Relaxed structures from a DFT study of interstitial H at the threading edge (a-type) dislocation in GaN (P63mc)

They can include metastable forms and reference structures, such as a clean host or a free molecule. Learned potentials proposed many of the starting structures, and made any amorphous part.

The defect in the dipole's cell (Ga340HN340, net moment 1 μB), relaxed in r2SCAN:
681
Lattice="27.1054 0 -0.0001 1.511 27.6512 -0.0001 0 0 10.3674" pbc="T T T"
Ga 19.52 1.547 -0.001
Ga 16.19 1.608 -0.001
Ga 22.858 1.599 -0.001
Ga 12.818 1.772 0
Ga 26.249 1.758 0
Ga 2.557 1.942 0
Ga 9.425 1.953 0
Ga 4.122 4.739 0.001
Ga 7.866 4.757 0.001
Ga 17.974 9.806 0
Ga 21.074 9.773 0.001
Ga 24.164 9.849 0.001
Ga 14.909 9.939 0
Ga 27.196 10.04 0.001
Ga 11.896 10.13 0
Ga 19.52 12.546 0
Ga 22.579 12.568 0.001
Ga 16.49 12.683 0
Ga 25.595 12.755 0.001
Ga 10.527 13.123 -0.001
Ga 7.515 13.285 -0.001
Ga 18.031 15.402 0
Ga 24.041 15.446 0.002
Ga 26.992 15.762 0
Ga 12.075 15.862 0.001
Ga 2.902 15.971 0.002
Ga 9.046 16.014 0.002
Ga 5.972 16.054 0.002
Ga 22.484 18.068 0.014
Ga 25.371 18.479 -0.001
Ga 13.677 18.609 0.002
Ga 1.297 18.685 0.004
Ga 10.613 18.749 0.003
Ga 4.389 18.797 0.003
Ga 7.507 18.817 0.003
Ga 23.487 21.167 0.016
Ga 15.451 21.312 0.008
Ga 26.616 21.355 0.006
Ga 2.698 21.499 0.002
Ga 9.104 21.549 0.002
Ga 12.29 21.459 0.002
Ga 5.903 21.564 0.002
Ga 21.025 23.665 0.015
Ga 17.498 23.909 0.005
Ga 24.574 23.936 0.007
Ga 14.119 24.096 0.002
Ga 27.971 24.12 0.003
Ga 10.796 24.239 0.001
Ga 4.207 24.255 0.001
Ga 7.505 24.295 0.001
Ga 19.343 26.48 0
Ga 22.719 26.484 0.001
Ga 15.932 26.668 0.002
Ga 26.148 26.674 0.003
Ga 12.545 26.85 0.001
Ga 2.45 26.854 0.002
Ga 5.837 27.003 0
Ga 9.172 27.002 0
N 17.977 9.814 1.945
N 21.077 9.779 1.945
N 24.17 9.857 1.945
N 14.906 9.952 1.947
N 11.878 10.145 1.945
N 27.211 10.052 1.943
N 3.035 10.376 1.924
N 8.943 10.419 1.924
N 5.988 10.651 1.901
N 19.526 12.56 1.935
N 22.574 12.582 1.935
N 16.501 12.702 1.941
N 25.584 12.773 1.94
N 13.508 12.915 1.944
N 1.437 13.066 1.937
N 10.533 13.136 1.939
N 4.439 13.293 1.93
N 7.527 13.314 1.93
N 21.038 15.292 1.914
N 18.043 15.425 1.933
N 24.028 15.47 1.934
N 15.08 15.684 1.942
N 26.978 15.782 1.941
N 12.085 15.88 1.943
N 2.889 15.99 1.94
N 9.057 16.032 1.941
N 5.971 16.069 1.941
N 19.572 18.101 1.912
N 22.493 18.121 1.919
N 16.683 18.441 1.933
N 25.376 18.498 1.939
N 13.674 18.624 1.945
N 1.296 18.698 1.945
N 4.389 18.804 1.947
N 7.51 18.824 1.947
N 10.617 18.76 1.947
N 18.547 21.154 1.939
N 19.521 1.526 1.965
N 16.193 1.584 1.966
N 22.856 1.571 1.965
N 12.817 1.749 1.965
N 26.251 1.729 1.965
N 2.561 1.916 1.967
N 9.42 1.931 1.968
N 5.994 2.094 1.974
N 17.882 4.276 1.96
N 21.163 4.262 1.96
N 24.471 4.334 1.961
N 14.588 4.37 1.961
N 0.73 4.497 1.963
N 11.243 4.537 1.964
N 4.168 4.71 1.972
N 7.818 4.73 1.973
N 19.524 7.008 1.953
N 22.732 7.029 1.954
N 16.324 7.072 1.954
N 25.954 7.143 1.954
N 13.122 7.211 1.956
N 2.092 7.361 1.952
N 9.893 7.414 1.953
N 5.212 7.797 1.951
N 6.78 7.808 1.952
N 23.512 21.179 1.952
N 15.455 21.31 1.961
N 26.614 21.35 1.96
N 2.698 21.492 1.955
N 9.106 21.545 1.955
N 12.294 21.456 1.955
N 5.904 21.558 1.954
N 21.032 23.625 1.986
N 17.495 23.888 1.97
N 24.575 23.905 1.971
N 14.12 24.073 1.962
N 27.97 24.091 1.963
N 4.205 24.233 1.961
N 10.799 24.221 1.961
N 7.506 24.278 1.961
N 19.349 26.453 1.972
N 22.715 26.454 1.972
N 15.934 26.64 1.967
N 26.146 26.64 1.967
N 2.448 26.822 1.965
N 12.548 26.823 1.965
N 5.832 26.976 1.967
N 9.177 26.977 1.967
Ga 19.908 19.942 2.44
Ga 22.153 19.96 2.46
Ga 17.85 0.667 2.591
Ga 21.192 0.666 2.592
Ga 14.47 0.828 2.593
Ga 24.587 0.826 2.594
Ga 0.89 1.007 2.595
Ga 11.082 1.01 2.594
Ga 4.309 1.179 2.592
Ga 7.679 1.18 2.592
Ga 16.218 3.435 2.592
Ga 19.52 3.376 2.592
Ga 22.829 3.42 2.592
Ga 12.881 3.59 2.592
Ga 26.185 3.567 2.593
Ga 2.483 3.756 2.597
Ga 9.498 3.773 2.597
Ga 5.995 3.972 2.597
Ga 17.909 6.12 2.592
Ga 21.134 6.104 2.592
Ga 14.687 6.215 2.591
Ga 24.372 6.175 2.591
Ga 0.528 6.333 2.591
Ga 11.45 6.378 2.591
Ga 3.818 6.534 2.592
Ga 8.175 6.556 2.593
Ga 19.519 8.847 2.594
Ga 16.402 8.914 2.594
Ga 22.649 8.867 2.594
Ga 25.757 8.979 2.595
Ga 13.324 9.055 2.595
Ga 1.701 9.186 2.597
Ga 10.292 9.246 2.596
Ga 4.612 9.554 2.59
Ga 7.379 9.571 2.589
Ga 17.979 11.647 2.593
Ga 21.057 11.608 2.592
Ga 24.132 11.689 2.593
Ga 14.943 11.796 2.594
Ga 27.154 11.893 2.593
Ga 11.946 11.996 2.592
Ga 3.009 12.196 2.592
Ga 8.973 12.24 2.592
Ga 5.989 12.406 2.592
Ga 19.511 14.378 2.586
Ga 22.575 14.398 2.587
Ga 16.494 14.536 2.591
Ga 25.588 14.603 2.592
Ga 13.522 14.765 2.59
Ga 1.442 14.897 2.592
Ga 10.528 14.968 2.592
Ga 4.449 15.097 2.595
Ga 7.508 15.118 2.594
Ga 21.034 17.088 2.568
Ga 18.048 17.249 2.58
Ga 24.026 17.289 2.59
Ga 15.123 17.533 2.587
Ga 26.949 17.618 2.592
Ga 12.108 17.718 2.592
Ga 2.87 17.812 2.595
Ga 5.956 17.89 2.594
Ga 9.05 17.855 2.594
Ga 16.949 20.263 2.592
Ga 25.119 20.312 2.604
Ga 1.143 20.521 2.595
Ga 13.832 20.456 2.593
Ga 4.319 20.631 2.593
Ga 10.679 20.59 2.592
Ga 7.503 20.652 2.592
Ga 19.139 22.906 2.588
Ga 22.922 22.932 2.592
Ga 15.744 23.126 2.587
Ga 26.335 23.164 2.588
Ga 2.573 23.319 2.59
Ga 12.421 23.286 2.589
Ga 5.868 23.391 2.591
Ga 9.14 23.378 2.591
Ga 21.03 25.533 2.589
Ga 17.592 25.719 2.594
Ga 24.478 25.734 2.595
Ga 14.197 25.904 2.593
Ga 27.893 25.92 2.593
Ga 4.172 26.071 2.592
Ga 7.505 26.119 2.591
Ga 10.832 26.06 2.592
N 17.913 6.124 4.545
N 21.128 6.11 4.545
N 14.711 6.215 4.544
N 24.348 6.18 4.544
N 0.447 6.324 4.541
N 11.534 6.365 4.541
N 3.561 6.492 4.521
N 8.438 6.513 4.522
N 19.516 8.841 4.538
N 16.404 8.904 4.538
N 22.643 8.861 4.537
N 13.341 9.04 4.537
N 25.741 8.968 4.536
N 1.663 9.167 4.532
N 10.333 9.223 4.533
N 4.539 9.539 4.502
N 7.454 9.556 4.502
N 17.968 11.63 4.532
N 21.057 11.593 4.531
N 24.141 11.672 4.531
N 14.937 11.78 4.535
N 27.159 11.88 4.533
N 11.942 11.976 4.536
N 3.005 12.192 4.523
N 8.979 12.234 4.524
N 5.99 12.371 4.512
N 19.5 14.348 4.519
N 22.589 14.37 4.52
N 16.49 14.525 4.53
N 25.593 14.596 4.53
N 13.515 14.745 4.536
N 1.447 14.888 4.532
N 10.522 14.956 4.533
N 4.455 15.081 4.529
N 7.501 15.102 4.529
N 21.041 17.01 4.486
N 18.078 17.245 4.511
N 23.997 17.29 4.52
N 15.143 17.518 4.535
N 26.928 17.611 4.536
N 12.114 17.707 4.539
N 2.862 17.805 4.538
N 9.047 17.847 4.538
N 5.951 17.884 4.537
N 20.245 19.861 4.513
N 21.816 19.874 4.52
N 17.117 20.251 4.549
N 4.301 20.634 4.547
N 10.694 20.59 4.547
N 7.501 20.655 4.546
N 17.846 0.691 4.56
N 21.196 0.692 4.56
N 14.47 0.851 4.557
N 24.585 0.853 4.557
N 0.888 1.034 4.558
N 11.083 1.033 4.558
N 4.313 1.211 4.562
N 7.674 1.21 4.562
N 19.519 3.391 4.553
N 22.828 3.439 4.553
N 16.218 3.451 4.553
N 12.889 3.604 4.553
N 26.176 3.586 4.553
N 2.47 3.77 4.561
N 9.512 3.784 4.561
N 5.995 4.032 4.573
N 24.951 20.305 4.557
N 13.888 20.451 4.55
N 28.193 20.521 4.55
N 19.202 22.937 4.561
N 22.866 22.957 4.565
N 15.772 23.135 4.556
N 26.308 23.176 4.556
N 2.562 23.335 4.553
N 12.431 23.298 4.553
N 5.864 23.405 4.552
N 9.141 23.39 4.552
N 21.032 25.57 4.568
N 17.6 25.738 4.562
N 24.471 25.755 4.562
N 14.202 25.924 4.558
N 27.887 25.945 4.557
N 4.173 26.097 4.557
N 7.505 26.14 4.556
N 10.829 26.083 4.557
Ga 4.885 7.715 5.086
Ga 7.111 7.731 5.087
Ga 19.648 18.099 5.15
Ga 19.52 1.548 5.183
Ga 16.189 1.609 5.183
Ga 22.858 1.6 5.183
Ga 12.819 1.77 5.184
Ga 26.248 1.756 5.184
Ga 2.556 1.94 5.184
Ga 9.426 1.951 5.184
Ga 5.995 2.127 5.181
Ga 17.882 4.289 5.181
Ga 21.161 4.277 5.182
Ga 14.593 4.384 5.18
Ga 24.464 4.352 5.18
Ga 0.71 4.51 5.178
Ga 11.264 4.546 5.178
Ga 4.122 4.738 5.184
Ga 7.867 4.756 5.185
Ga 19.522 7.011 5.182
Ga 22.719 7.034 5.181
Ga 16.335 7.074 5.181
Ga 25.909 7.145 5.179
Ga 13.168 7.209 5.179
Ga 1.945 7.352 5.18
Ga 10.044 7.402 5.18
Ga 17.974 9.806 5.184
Ga 21.074 9.772 5.184
Ga 24.165 9.849 5.185
Ga 14.911 9.943 5.184
Ga 27.195 10.044 5.184
Ga 11.896 10.131 5.184
Ga 3.013 10.375 5.179
Ga 8.969 10.416 5.179
Ga 5.99 10.575 5.168
Ga 19.518 12.543 5.183
Ga 22.58 12.564 5.184
Ga 16.496 12.692 5.183
Ga 25.589 12.763 5.183
Ga 13.501 12.897 5.183
Ga 1.445 13.057 5.183
Ga 10.527 13.124 5.183
Ga 4.453 13.265 5.183
Ga 7.515 13.286 5.183
Ga 21.038 15.256 5.18
Ga 18.051 15.423 5.177
Ga 24.02 15.465 5.18
Ga 15.077 15.666 5.183
Ga 26.983 15.767 5.185
Ga 12.079 15.864 5.185
Ga 2.898 15.973 5.186
Ga 9.047 16.015 5.186
Ga 5.971 16.056 5.186
Ga 22.414 18.117 5.158
Ga 16.729 18.418 5.188
Ga 25.334 18.477 5.192
Ga 13.696 18.606 5.187
Ga 1.277 18.684 5.188
Ga 10.621 18.748 5.187
Ga 4.382 18.797 5.187
Ga 7.507 18.817 5.187
Ga 18.849 21.104 5.171
Ga 23.21 21.13 5.174
Ga 15.56 21.292 5.175
Ga 26.517 21.341 5.179
Ga 2.666 21.494 5.184
Ga 9.113 21.546 5.185
Ga 12.328 21.453 5.184
Ga 5.896 21.562 5.185
Ga 21.029 23.691 5.192
Ga 17.519 23.892 5.188
Ga 24.552 23.913 5.189
Ga 14.135 24.082 5.184
Ga 27.957 24.107 5.185
Ga 4.202 24.25 5.184
Ga 10.803 24.233 5.184
Ga 7.506 24.291 5.184
Ga 19.344 26.486 5.184
Ga 22.718 26.488 5.185
Ga 15.937 26.661 5.186
Ga 26.143 26.667 5.187
Ga 2.446 26.848 5.185
Ga 12.55 26.844 5.185
Ga 5.836 27 5.183
Ga 9.174 26.999 5.183
N 19.521 1.525 7.148
N 16.193 1.583 7.15
N 22.856 1.57 7.149
N 12.817 1.747 7.149
N 26.25 1.727 7.148
N 17.882 4.275 7.143
N 21.163 4.261 7.143
N 24.47 4.333 7.144
N 14.588 4.369 7.145
N 0.729 4.496 7.147
N 11.243 4.536 7.148
N 19.524 7.007 7.137
N 22.732 7.029 7.137
N 16.324 7.072 7.138
N 25.954 7.143 7.138
N 13.122 7.211 7.139
N 2.092 7.361 7.136
N 9.893 7.414 7.137
N 5.212 7.797 7.135
N 6.78 7.808 7.136
N 17.977 9.813 7.129
N 21.077 9.777 7.128
N 24.17 9.857 7.128
N 14.907 9.953 7.13
N 11.879 10.145 7.129
N 27.21 10.053 7.127
N 3.035 10.376 7.108
N 8.943 10.419 7.108
N 5.988 10.651 7.084
N 19.525 12.556 7.119
N 22.574 12.578 7.119
N 16.503 12.703 7.123
N 25.582 12.775 7.122
N 13.509 12.916 7.128
N 1.436 13.067 7.121
N 10.533 13.136 7.122
N 4.438 13.294 7.114
N 7.527 13.315 7.114
N 21.038 15.28 7.103
N 18.048 15.425 7.109
N 24.021 15.472 7.112
N 15.083 15.686 7.126
N 26.974 15.784 7.125
N 12.087 15.881 7.127
N 2.887 15.991 7.124
N 9.057 16.032 7.125
N 5.971 16.07 7.124
N 19.589 18.086 7.064
N 22.47 18.116 7.078
N 16.696 18.442 7.126
N 25.363 18.498 7.129
N 13.681 18.624 7.128
N 1.289 18.698 7.128
N 4.386 18.804 7.13
N 7.51 18.824 7.13
N 10.619 18.76 7.13
N 18.626 21.138 7.096
N 23.421 21.155 7.109
N 15.473 21.312 7.121
N 26.595 21.353 7.124
N 2.691 21.491 7.134
N 9.108 21.544 7.136
N 12.3 21.456 7.134
N 5.902 21.558 7.136
N 14.122 24.07 7.145
N 27.968 24.088 7.145
N 4.204 24.232 7.144
N 10.8 24.22 7.144
N 7.506 24.277 7.144
N 26.144 26.635 7.15
N 2.447 26.821 7.148
N 12.548 26.822 7.148
N 2.561 1.915 7.151
N 9.42 1.93 7.151
N 5.994 2.094 7.157
N 4.168 4.71 7.155
N 7.818 4.73 7.157
N 21.033 23.62 7.174
N 17.502 23.876 7.154
N 24.567 23.89 7.154
N 19.35 26.45 7.156
N 22.714 26.451 7.156
N 15.936 26.636 7.15
N 5.832 26.976 7.15
N 9.177 26.976 7.15
Ga 17.85 0.665 7.776
Ga 21.191 0.664 7.776
Ga 14.47 0.826 7.777
Ga 24.586 0.824 7.777
Ga 0.89 1.006 7.778
Ga 11.082 1.009 7.777
Ga 4.309 1.178 7.775
Ga 7.679 1.18 7.775
Ga 16.218 3.434 7.775
Ga 19.52 3.375 7.776
Ga 22.829 3.419 7.775
Ga 12.882 3.589 7.776
Ga 26.185 3.566 7.776
Ga 2.483 3.755 7.78
Ga 9.498 3.773 7.78
Ga 5.995 3.972 7.781
Ga 17.909 6.119 7.776
Ga 21.134 6.104 7.776
Ga 14.687 6.215 7.775
Ga 24.372 6.175 7.775
Ga 0.528 6.332 7.774
Ga 11.45 6.378 7.774
Ga 3.818 6.534 7.776
Ga 8.175 6.556 7.777
Ga 19.519 8.846 7.777
Ga 16.401 8.914 7.778
Ga 22.649 8.866 7.778
Ga 25.757 8.979 7.779
Ga 13.324 9.056 7.779
Ga 1.701 9.186 7.78
Ga 10.292 9.247 7.78
Ga 4.611 9.554 7.773
Ga 7.378 9.571 7.773
Ga 17.978 11.645 7.777
Ga 21.057 11.605 7.776
Ga 24.133 11.687 7.777
Ga 14.944 11.797 7.777
Ga 27.153 11.894 7.776
Ga 11.946 11.997 7.776
Ga 3.008 12.197 7.776
Ga 8.973 12.24 7.776
Ga 5.989 12.407 7.776
Ga 19.507 14.37 7.773
Ga 22.578 14.391 7.775
Ga 16.496 14.536 7.773
Ga 25.585 14.604 7.774
Ga 13.523 14.765 7.775
Ga 1.44 14.898 7.776
Ga 10.529 14.968 7.776
Ga 4.448 15.098 7.778
Ga 7.508 15.119 7.778
Ga 21.034 17.064 7.762
Ga 18.051 17.238 7.774
Ga 24.021 17.281 7.774
Ga 15.125 17.533 7.777
Ga 26.945 17.619 7.779
Ga 12.111 17.719 7.776
Ga 2.867 17.813 7.778
Ga 5.955 17.89 7.777
Ga 9.051 17.856 7.777
Ga 19.775 19.831 7.824
Ga 22.231 19.866 7.789
Ga 16.945 20.272 7.776
Ga 25.114 20.321 7.769
Ga 1.136 20.523 7.77
Ga 13.837 20.458 7.769
Ga 4.317 20.631 7.773
Ga 10.681 20.591 7.772
Ga 7.503 20.653 7.774
Ga 19.144 22.903 7.79
Ga 22.917 22.928 7.791
Ga 15.742 23.126 7.773
Ga 26.335 23.165 7.775
Ga 2.573 23.318 7.773
Ga 12.421 23.286 7.772
Ga 5.868 23.39 7.774
Ga 9.14 23.378 7.774
Ga 21.03 25.53 7.777
Ga 17.593 25.713 7.775
Ga 24.476 25.727 7.775
Ga 14.198 25.903 7.775
Ga 27.893 25.919 7.776
Ga 4.172 26.071 7.775
Ga 7.505 26.119 7.774
Ga 10.832 26.06 7.774
N 17.847 0.688 9.744
N 21.194 0.689 9.744
N 14.469 0.855 9.74
N 24.587 0.858 9.74
N 0.89 1.038 9.741
N 11.082 1.037 9.741
N 4.314 1.213 9.746
N 7.674 1.213 9.746
N 16.219 3.45 9.737
N 19.519 3.39 9.737
N 22.827 3.438 9.737
N 12.889 3.605 9.737
N 26.177 3.588 9.736
N 2.47 3.771 9.744
N 9.512 3.785 9.745
N 17.913 6.123 9.729
N 21.128 6.11 9.729
N 14.711 6.214 9.728
N 24.347 6.18 9.728
N 0.447 6.325 9.724
N 11.534 6.365 9.725
N 3.562 6.492 9.705
N 8.438 6.513 9.705
N 19.517 8.84 9.722
N 16.404 8.903 9.722
N 22.643 8.861 9.721
N 13.34 9.038 9.721
N 25.741 8.967 9.719
N 1.664 9.165 9.715
N 10.333 9.222 9.716
N 4.54 9.538 9.685
N 7.454 9.555 9.686
N 17.969 11.63 9.716
N 21.057 11.595 9.715
N 24.14 11.673 9.716
N 14.933 11.773 9.718
N 27.163 11.873 9.716
N 11.94 11.974 9.719
N 3.007 12.189 9.707
N 8.979 12.232 9.708
N 5.991 12.369 9.695
N 19.5 14.353 9.705
N 22.589 14.376 9.706
N 16.475 14.507 9.711
N 25.608 14.58 9.711
N 13.508 14.741 9.719
N 1.454 14.883 9.715
N 10.519 14.954 9.717
N 4.458 15.079 9.712
N 7.5 15.1 9.712
N 21.042 17.05 9.68
N 18.028 17.2 9.696
N 24.049 17.253 9.698
N 15.114 17.51 9.719
N 26.957 17.602 9.719
N 12.101 17.704 9.722
N 2.875 17.801 9.72
N 9.043 17.845 9.721
N 5.954 17.882 9.72
N 19.708 19.807 9.673
N 22.339 19.849 9.712
N 16.91 20.274 9.721
N 25.137 20.321 9.719
N 1.149 20.523 9.726
N 13.818 20.455 9.726
N 4.319 20.634 9.728
N 10.671 20.59 9.728
N 7.5 20.655 9.728
N 15.743 23.149 9.743
N 26.333 23.187 9.743
N 2.573 23.34 9.737
N 12.418 23.304 9.737
N 5.867 23.407 9.735
N 9.137 23.393 9.735
N 17.592 25.748 9.742
N 24.479 25.767 9.741
N 14.195 25.934 9.74
N 27.894 25.954 9.74
N 4.175 26.101 9.74
N 7.504 26.143 9.739
N 10.826 26.088 9.74
N 5.995 4.033 9.757
N 19.157 22.934 9.756
N 22.913 22.953 9.758
N 21.032 25.553 9.754
H 21.33 20.053 9.916
Ga 4.885 7.715 10.27
Ga 7.111 7.731 10.271
Ga 5.995 2.129 10.365
Ga 17.883 4.289 10.365
Ga 21.161 4.277 10.365
Ga 14.594 4.383 10.363
Ga 24.463 4.352 10.364
Ga 0.71 4.511 10.362
Ga 11.263 4.547 10.361
Ga 19.522 7.011 10.365
Ga 22.718 7.034 10.365
Ga 16.335 7.073 10.365
Ga 25.909 7.145 10.363
Ga 13.168 7.208 10.362
Ga 1.946 7.351 10.363
Ga 10.043 7.402 10.363
Ga 3.014 10.374 10.363
Ga 8.969 10.415 10.363
Ga 5.991 10.574 10.351
Ga 13.499 12.894 10.366
Ga 1.447 13.054 10.366
Ga 4.454 13.264 10.366
Ga 21.037 15.274 10.361
Ga 15.071 15.662 10.364
Ga 19.585 18.08 10.363
Ga 16.698 18.423 10.355
Ga 18.609 21.116 10.36
